Relaxed structures from a DFT study of Ir on W's site at the 1/2⟨111⟩ edge dislocation in W (Im-3m)

They can include metastable forms and reference structures, such as a clean host or a free molecule. Learned potentials proposed many of the starting structures, and made any amorphous part.

The defect in the dipole's cell (IrW608), relaxed in PBEsol with the first 428 atoms held:
609
Lattice="39.8148 0 0 0.4843 31.2347 -2.5757 0 0 7.7272" pbc="T T T"
W 19.298 15.622 -1.289
W 0.711 15.689 -1.291
W 3.355 15.82 -1.294
W 16.659 15.759 -1.286
W 6.01 15.929 -1.294
W 14.012 15.882 -1.284
W 8.679 15.984 -1.291
W 11.351 15.967 -1.287
W 0.592 20.234 -1.29
W 3.272 20.339 -1.292
W 16.762 20.297 -1.286
W 5.967 20.417 -1.292
W 11.377 20.444 -1.288
W 14.076 20.389 -1.286
W 8.672 20.455 -1.29
W 0.388 24.712 -1.285
W 3.152 24.807 -1.289
W 16.925 24.777 -1.291
W 5.909 24.88 -1.291
W 8.663 24.918 -1.29
W 11.415 24.911 -1.289
W 14.168 24.861 -1.289
W 19.92 29.047 -1.291
W 40.011 29.091 -1.287
W 3.028 29.21 -1.289
W 17.08 29.177 -1.29
W 5.849 29.31 -1.29
W 14.257 29.289 -1.29
W 8.653 29.368 -1.291
W 11.45 29.361 -1.29
W 5.374 9.097 -0.057
W 7.901 9.272 -0.063
W 0.574 0.068 -0.001
W 17.627 0.074 -0.002
W 3.426 0.197 -0.001
W 14.772 0.211 -0.003
W 6.273 0.311 -0.003
W 11.928 0.324 0
W 9.102 0.365 -0.002
W 26.237 4.12 -0.001
W 29.012 4.095 0
W 31.789 4.123 0.001
W 23.455 4.192 0
W 34.573 4.195 0
W 20.657 4.295 0.002
W 37.372 4.295 -0.003
W 0.37 4.408 -0.006
W 17.84 4.415 0.005
W 3.21 4.536 -0.01
W 14.991 4.553 0.006
W 6.105 4.687 -0.01
W 12.079 4.715 -0.001
W 9.093 4.819 0
W 23.569 8.638 -0.002
W 26.292 8.576 -0.002
W 29.019 8.553 -0.001
W 31.748 8.574 0.001
W 34.474 8.634 0.002
W 20.855 8.729 0.001
W 37.193 8.722 -0.002
W 18.154 8.838 0.008
W 39.901 8.827 -0.008
W 2.76 8.949 -0.023
W 15.489 8.968 0.026
W 10.375 9.293 0.041
W 37.052 13.234 0.002
W 21.007 13.252 -0.003
W 18.364 13.384 -0.001
W 39.701 13.363 0
W 2.523 13.502 -0.004
W 15.731 13.528 0.002
W 5.157 13.643 -0.005
W 7.801 13.742 -0.004
W 13.098 13.666 0.002
W 10.452 13.753 0
W 18.472 17.949 0.001
W 39.592 17.923 -0.003
W 2.43 18.047 -0.005
W 5.097 18.148 -0.005
W 15.82 18.071 0.002
W 7.779 18.21 -0.003
W 10.468 18.217 0
W 13.151 18.166 0.002
W 2.308 22.552 -0.002
W 5.031 22.632 -0.004
W 15.933 22.578 -0.001
W 7.758 22.681 -0.003
W 10.486 22.687 -0.001
W 13.212 22.651 0
W 18.875 26.91 -0.005
W 39.164 26.873 0.003
W 2.158 26.983 0
W 16.072 27.02 -0.002
W 4.952 27.076 -0.002
W 7.733 27.134 -0.003
W 10.508 27.145 -0.002
W 13.285 27.104 -0.001
W 21.919 31.124 0
W 36.119 31.087 -0.002
W 38.972 31.217 -0.001
W 12.895 9.13 0.063
W 7.845 6.914 1.249
W 25.276 1.925 1.288
W 28.078 1.872 1.288
W 30.875 1.887 1.288
W 22.458 2.027 1.288
W 33.685 1.962 1.288
W 36.509 2.071 1.286
W 19.623 2.152 1.289
W 39.346 2.193 1.285
W 2.385 2.325 1.284
W 16.77 2.29 1.288
W 13.895 2.44 1.286
W 5.261 2.468 1.286
W 8.141 2.579 1.282
W 11.014 2.568 1.288
W 28.098 6.325 1.287
W 30.85 6.332 1.288
W 22.591 6.436 1.289
W 25.346 6.362 1.287
W 33.605 6.383 1.288
W 19.829 6.534 1.292
W 36.365 6.465 1.286
W 17.058 6.646 1.3
W 39.13 6.564 1.281
W 2.091 6.674 1.271
W 4.908 6.789 1.259
W 14.248 6.765 1.31
W 11.331 6.902 1.325
W 25.418 10.831 1.284
W 28.12 10.79 1.286
W 30.826 10.796 1.288
W 33.528 10.847 1.29
W 22.728 10.913 1.284
W 36.219 10.936 1.29
W 20.054 11.022 1.287
W 38.894 11.047 1.287
W 17.401 11.149 1.293
W 1.731 11.175 1.279
W 4.355 11.326 1.27
W 14.775 11.3 1.302
W 6.958 11.479 1.267
W 9.565 11.543 1.288
W 12.173 11.461 1.306
W 38.766 15.598 1.287
W 1.592 15.734 1.284
W 17.539 15.714 1.289
W 14.896 15.844 1.292
W 4.239 15.86 1.281
W 12.24 15.945 1.29
W 6.899 15.955 1.283
W 9.57 15.986 1.287
W 1.483 20.271 1.284
W 17.653 20.261 1.288
W 4.169 20.369 1.283
W 6.868 20.435 1.285
W 12.278 20.431 1.289
W 14.973 20.361 1.29
W 9.574 20.457 1.287
W 1.309 24.746 1.289
W 17.845 24.745 1.283
W 4.072 24.835 1.286
W 15.086 24.836 1.286
W 6.828 24.898 1.285
W 9.58 24.921 1.286
W 12.332 24.899 1.287
W 38.115 29.006 1.289
W 1.141 29.131 1.288
W 18.025 29.135 1.285
W 3.97 29.246 1.286
W 6.786 29.336 1.285
W 12.383 29.343 1.285
W 15.196 29.255 1.286
W 9.586 29.374 1.285
W 3.644 8.994 2.544
W 6.228 9.16 2.504
W 8.746 9.3 2.54
W 18.579 0.028 2.575
W 1.525 0.112 2.575
W 4.377 0.238 2.574
W 15.724 0.166 2.573
W 7.218 0.338 2.571
W 12.874 0.291 2.574
W 10.042 0.362 2.574
W 27.163 4.106 2.575
W 29.937 4.099 2.576
W 32.716 4.143 2.576
W 24.384 4.164 2.575
W 35.505 4.226 2.575
W 21.591 4.258 2.577
W 38.308 4.331 2.572
W 1.313 4.449 2.568
W 18.781 4.373 2.579
W 15.946 4.505 2.583
W 4.167 4.583 2.566
W 7.089 4.737 2.574
W 13.058 4.661 2.581
W 10.076 4.81 2.566
W 24.476 8.614 2.573
W 27.2 8.563 2.574
W 29.928 8.555 2.576
W 32.656 8.59 2.577
W 21.758 8.696 2.575
W 35.381 8.661 2.577
W 19.052 8.8 2.581
W 38.098 8.755 2.572
W 0.982 8.865 2.564
W 16.375 8.921 2.593
W 13.754 9.07 2.625
W 11.222 9.255 2.642
W 21.891 13.211 2.572
W 19.244 13.339 2.574
W 37.936 13.276 2.577
W 0.766 13.408 2.574
W 16.608 13.479 2.577
W 3.401 13.55 2.571
W 13.976 13.623 2.578
W 6.037 13.683 2.571
W 11.336 13.732 2.577
W 8.685 13.758 2.573
W 0.66 17.966 2.572
W 16.705 18.033 2.577
W 3.317 18.084 2.57
W 14.043 18.138 2.578
W 5.99 18.174 2.571
W 8.675 18.219 2.573
W 11.364 18.205 2.576
W 0.498 22.487 2.577
W 16.838 22.548 2.574
W 3.215 22.581 2.572
W 14.12 22.63 2.576
W 5.939 22.653 2.572
W 8.667 22.688 2.573
W 11.395 22.68 2.575
W 40.102 26.911 2.577
W 3.09 27.016 2.574
W 17.005 26.986 2.572
W 5.88 27.1 2.573
W 8.658 27.144 2.573
W 11.433 27.137 2.574
W 14.212 27.08 2.574
W 22.871 31.078 2.576
W 37.07 31.13 2.574
W 20.015 31.216 2.575
W 3.022 6.712 3.841
W 5.87 6.835 3.829
W 5.223 11.382 3.842
W 7.826 11.514 3.846
W 26.212 1.9 3.864
W 29.01 1.869 3.864
W 31.81 1.906 3.864
W 23.399 1.989 3.863
W 34.625 1.996 3.863
W 20.57 2.109 3.864
W 37.454 2.111 3.861
W 0.48 2.236 3.86
W 17.724 2.243 3.864
W 3.342 2.372 3.86
W 14.856 2.39 3.862
W 6.223 2.512 3.862
W 11.973 2.532 3.86
W 9.099 2.584 3.859
W 26.263 6.345 3.862
W 29.015 6.322 3.863
W 31.768 6.345 3.864
W 23.51 6.408 3.863
W 34.524 6.407 3.863
W 20.75 6.499 3.866
W 37.286 6.497 3.86
W 0.238 6.599 3.854
W 17.984 6.607 3.872
W 15.193 6.724 3.884
W 8.96 6.919 3.85
W 12.319 6.864 3.899
W 26.318 10.813 3.861
W 29.022 10.786 3.862
W 31.728 10.808 3.864
W 23.624 10.882 3.859
W 34.427 10.874 3.866
W 20.943 10.983 3.861
W 37.113 10.971 3.865
W 18.283 11.105 3.866
W 39.78 11.088 3.86
W 2.609 11.222 3.852
W 15.648 11.246 3.874
W 13.041 11.413 3.883
W 10.437 11.53 3.874
W 39.646 15.643 3.862
W 18.419 15.668 3.863
W 2.473 15.778 3.858
W 15.778 15.802 3.867
W 5.124 15.897 3.857
W 13.127 15.916 3.867
W 7.788 15.974 3.86
W 10.46 15.981 3.864
W 2.377 20.306 3.859
W 15.868 20.331 3.865
W 5.068 20.395 3.859
W 7.77 20.447 3.861
W 13.178 20.412 3.865
W 10.476 20.453 3.863
W 2.231 24.778 3.863
W 16.005 24.808 3.861
W 4.99 24.859 3.861
W 7.746 24.911 3.861
W 10.498 24.919 3.862
W 13.25 24.882 3.862
W 39.063 29.049 3.864
W 18.971 29.092 3.86
W 2.086 29.171 3.863
W 16.137 29.217 3.861
W 4.91 29.28 3.861
W 13.319 29.319 3.861
W 7.72 29.356 3.861
W 10.518 29.371 3.861
W 16.676 0.12 5.149
W 5.325 0.277 5.149
W 13.822 0.253 5.149
W 8.161 0.356 5.148
W 36.438 4.259 5.149
W 39.246 4.369 5.146
W 2.259 4.491 5.142
W 5.133 4.634 5.141
W 11.078 4.768 5.137
W 25.384 8.593 5.149
W 39.001 8.79 5.146
W 1.873 8.905 5.135
W 4.513 9.043 5.108
W 7.064 9.223 5.073
W 20.125 13.295 5.148
W 1.645 13.455 5.149
W 4.278 13.598 5.146
W 6.918 13.717 5.147
W 1.544 18.008 5.147
W 4.206 18.118 5.146
W 6.884 18.195 5.147
W 17.742 22.515 5.148
W 4.122 22.608 5.147
W 6.848 22.669 5.148
W 17.939 26.949 5.147
W 6.806 27.119 5.148
W 9.583 27.148 5.149
W 15.141 27.052 5.149
W 39.438 0.025 5.15
W 2.475 0.155 5.151
W 10.984 0.347 5.151
W 25.311 4.14 5.151
W 28.088 4.098 5.151
W 30.863 4.108 5.152
W 22.524 4.224 5.152
W 33.644 4.167 5.151
W 19.72 4.334 5.154
W 16.896 4.459 5.158
W 14.028 4.606 5.156
W 8.095 4.783 5.159
W 28.11 8.556 5.15
W 30.838 8.562 5.152
W 33.565 8.611 5.153
W 22.663 8.666 5.15
W 36.287 8.69 5.151
W 19.952 8.763 5.154
W 17.263 8.878 5.163
W 14.616 9.017 5.187
W 12.057 9.2 5.225
W 9.556 9.3 5.156
W 36.167 13.195 5.154
W 38.819 13.319 5.152
W 17.486 13.431 5.151
W 14.854 13.577 5.154
W 12.218 13.703 5.154
W 9.568 13.762 5.15
W 17.589 17.992 5.153
W 14.932 18.106 5.154
W 9.572 18.221 5.15
W 12.259 18.189 5.153
W 1.403 22.52 5.151
W 15.027 22.606 5.151
W 9.577 22.69 5.15
W 12.304 22.668 5.151
W 1.223 26.947 5.152
W 4.022 27.047 5.15
W 12.358 27.123 5.15
W 35.168 31.045 5.15
W 20.968 31.17 5.151
W 38.021 31.173 5.15
W 27.145 1.883 6.44
W 29.943 1.875 6.44
W 32.746 1.932 6.439
W 24.338 1.955 6.439
W 35.567 2.032 6.438
W 21.515 2.067 6.44
W 18.675 2.197 6.44
W 38.399 2.151 6.436
W 1.431 2.28 6.436
W 15.814 2.339 6.439
W 4.301 2.42 6.437
W 12.933 2.49 6.436
W 7.182 2.55 6.436
W 10.057 2.582 6.439
W 27.181 6.332 6.438
W 29.933 6.325 6.439
W 24.428 6.383 6.439
W 32.686 6.362 6.44
W 35.444 6.435 6.438
W 21.671 6.467 6.441
W 38.208 6.53 6.435
W 1.163 6.636 6.426
W 18.907 6.569 6.446
W 3.961 6.749 6.413
W 6.849 6.882 6.393
W 27.219 10.799 6.437
W 29.924 10.788 6.439
W 32.629 10.825 6.441
W 21.835 10.947 6.436
W 24.52 10.855 6.435
W 35.324 10.903 6.442
W 38.005 11.008 6.439
W 0.849 11.131 6.433
W 19.167 11.063 6.44
W 16.523 11.196 6.447
W 3.483 11.273 6.424
W 6.089 11.435 6.417
W 8.694 11.537 6.429
W 16.128 6.685 6.456
W 13.293 6.811 6.466
W 10.273 6.922 6.451
W 13.906 11.357 6.457
W 11.304 11.501 6.455
W 29.903 19.697 -1.289
W 27.298 19.755 -1.298
W 32.502 19.82 -1.257
W 24.693 19.897 -1.309
W 22.074 20.05 -1.3
W 35.11 19.975 -1.273
W 37.746 20.112 -1.283
W 19.43 20.181 -1.291
W 28.316 24.247 -1.286
W 25.293 24.441 -1.326
W 34.645 24.497 -1.263
W 22.465 24.561 -1.308
W 37.436 24.606 -1.276
W 19.688 24.675 -1.297
W 28.542 28.646 -1.29
W 25.667 28.748 -1.288
W 31.409 28.685 -1.284
W 34.295 28.825 -1.287
W 22.782 28.906 -1.29
W 37.165 28.964 -1.286
W 31.795 24.363 -1.239
W 26.54 22.078 -0.093
W 29.024 13.023 -0.001
W 31.712 13.049 0.003
W 23.664 13.138 -0.005
W 26.338 13.056 -0.005
W 34.39 13.125 0.003
W 26.378 17.543 -0.004
W 29.027 17.483 0
W 31.677 17.531 0.003
W 34.316 17.65 0.005
W 23.743 17.67 -0.006
W 21.112 17.814 -0.003
W 36.949 17.79 0.002
Ir 29.03 21.856 -0.003
W 23.979 22.232 -0.042
W 34.077 22.207 0.044
W 36.719 22.338 0.016
W 21.335 22.367 -0.016
W 18.644 22.48 -0.005
W 39.411 22.451 0.004
W 27.527 26.443 0.009
W 30.505 26.432 -0.007
W 24.567 26.642 -0.011
W 33.47 26.616 0.013
W 21.7 26.786 -0.01
W 36.339 26.753 0.009
W 27.613 30.89 -0.002
W 30.433 30.882 0.003
W 24.776 30.988 -0.001
W 33.267 30.964 0.002
W 31.519 22.059 0.094
W 26.241 24.378 1.243
W 25.468 15.326 1.282
W 28.136 15.262 1.285
W 30.808 15.271 1.29
W 33.472 15.35 1.294
W 22.818 15.444 1.283
W 36.122 15.467 1.291
W 20.178 15.576 1.285
W 28.154 19.705 1.288
W 30.76 19.743 1.296
W 25.556 19.838 1.257
W 33.365 19.875 1.309
W 22.949 20.001 1.273
W 35.984 20.023 1.3
W 20.313 20.139 1.282
W 38.629 20.154 1.29
W 29.7 24.246 1.291
W 32.743 24.421 1.329
W 23.397 24.522 1.265
W 35.578 24.533 1.31
W 20.609 24.638 1.276
W 38.358 24.642 1.297
W 29.496 28.642 1.291
W 26.629 28.701 1.286
W 32.371 28.727 1.289
W 23.742 28.854 1.287
W 35.255 28.873 1.29
W 20.871 29.002 1.285
W 27.384 21.989 2.454
W 24.848 22.176 2.52
W 27.232 13.037 2.572
W 29.921 13.026 2.577
W 24.554 13.107 2.571
W 32.606 13.07 2.578
W 35.278 13.16 2.579
W 27.254 17.5 2.577
W 29.91 17.492 2.575
W 24.619 17.625 2.569
W 32.556 17.57 2.576
W 35.192 17.697 2.581
W 21.988 17.766 2.571
W 37.828 17.835 2.576
W 19.353 17.905 2.576
W 29.85 21.934 2.645
W 32.355 22.094 2.649
W 22.221 22.324 2.554
W 34.949 22.253 2.608
W 19.545 22.444 2.568
W 37.613 22.378 2.587
W 28.531 26.395 2.575
W 31.503 26.494 2.578
W 25.54 26.582 2.569
W 22.649 26.742 2.565
W 34.435 26.665 2.587
W 37.285 26.795 2.583
W 19.814 26.872 2.57
W 25.724 30.949 2.574
W 28.553 30.874 2.576
W 31.375 30.9 2.58
W 34.217 31.003 2.576
W 26.425 19.791 3.837
W 23.823 19.947 3.844
W 27.258 24.321 3.819
W 24.345 24.48 3.837
W 21.536 24.599 3.847
W 26.356 15.301 3.859
W 29.026 15.252 3.863
W 31.698 15.292 3.866
W 23.701 15.402 3.858
W 34.356 15.386 3.867
W 21.058 15.531 3.86
W 37.004 15.51 3.866
W 29.029 19.693 3.863
W 31.632 19.776 3.89
W 34.236 19.923 3.883
W 21.196 20.096 3.855
W 36.863 20.069 3.871
W 18.543 20.222 3.863
W 39.516 20.195 3.863
W 30.771 24.31 3.913
W 33.695 24.457 3.893
W 36.508 24.569 3.881
W 18.766 24.711 3.857
W 39.282 24.678 3.869
W 27.588 28.662 3.86
W 30.45 28.652 3.869
W 24.706 28.799 3.864
W 33.331 28.774 3.864
W 36.211 28.919 3.866
W 21.825 28.955 3.861
W 28.128 13.029 5.149
W 25.445 13.079 5.147
W 22.777 13.174 5.146
W 30.801 17.492 5.149
W 25.501 17.584 5.15
W 22.867 17.718 5.146
W 28.21 21.941 5.077
W 25.705 22.117 5.081
W 23.106 22.279 5.121
W 20.441 22.407 5.14
W 23.602 26.694 5.14
W 20.754 26.83 5.143
W 26.67 30.915 5.148
W 30.818 13.033 5.153
W 33.499 13.097 5.155
W 28.144 17.496 5.151
W 33.438 17.607 5.157
W 36.071 17.742 5.155
W 20.233 17.86 5.15
W 38.709 17.879 5.15
W 33.21 22.153 5.21
W 35.833 22.296 5.174
W 38.509 22.414 5.159
W 29.501 26.391 5.155
W 26.531 26.511 5.151
W 32.495 26.56 5.16
W 35.389 26.711 5.162
W 38.226 26.835 5.156
W 29.494 30.871 5.152
W 32.32 30.929 5.154
W 23.825 31.032 5.151
W 30.676 21.976 5.272
W 27.245 15.277 6.436
W 29.917 15.26 6.44
W 32.587 15.315 6.444
W 24.584 15.364 6.432
W 35.24 15.425 6.443
W 21.937 15.486 6.435
W 37.885 15.554 6.44
